Relaxed structures from a DFT study of gaseous AsH2Br; name: bromoarsine

They can include metastable forms and fragments. An ion may have rearranged or come apart. Learned potentials proposed many of the starting structures.

The neutral form of AsH2Br (1 As, 1 Br and 2 H atoms, singlet), relaxed in ωB97X-D3(BJ):
4
pbc="F F F"
As -0.48 0.04 -0.557
H 0.835 -0.65 -0.872
H 0.229 1.338 -0.215
Br -0.584 -0.728 1.644

The cation of AsH2Br (1 As, 1 Br and 2 H atoms, charge +1, doublet), relaxed in ωB97X-D3(BJ):
4
pbc="F F F"
As -0.163 0.02 -0.447
H 1.193 -0.564 -0.721
H -0.042 1.494 -0.185
Br -0.989 -0.95 1.352

The anion of AsH2Br (1 As, 1 Br and 2 H atoms, charge -1, doublet), relaxed in ωB97X-D3(BJ):
4
pbc="F F F"
As 0.02 0.086 -0.969
H 1.366 -0.138 -0.298
H -0.216 1.367 -0.186
Br -1.17 -1.316 1.454
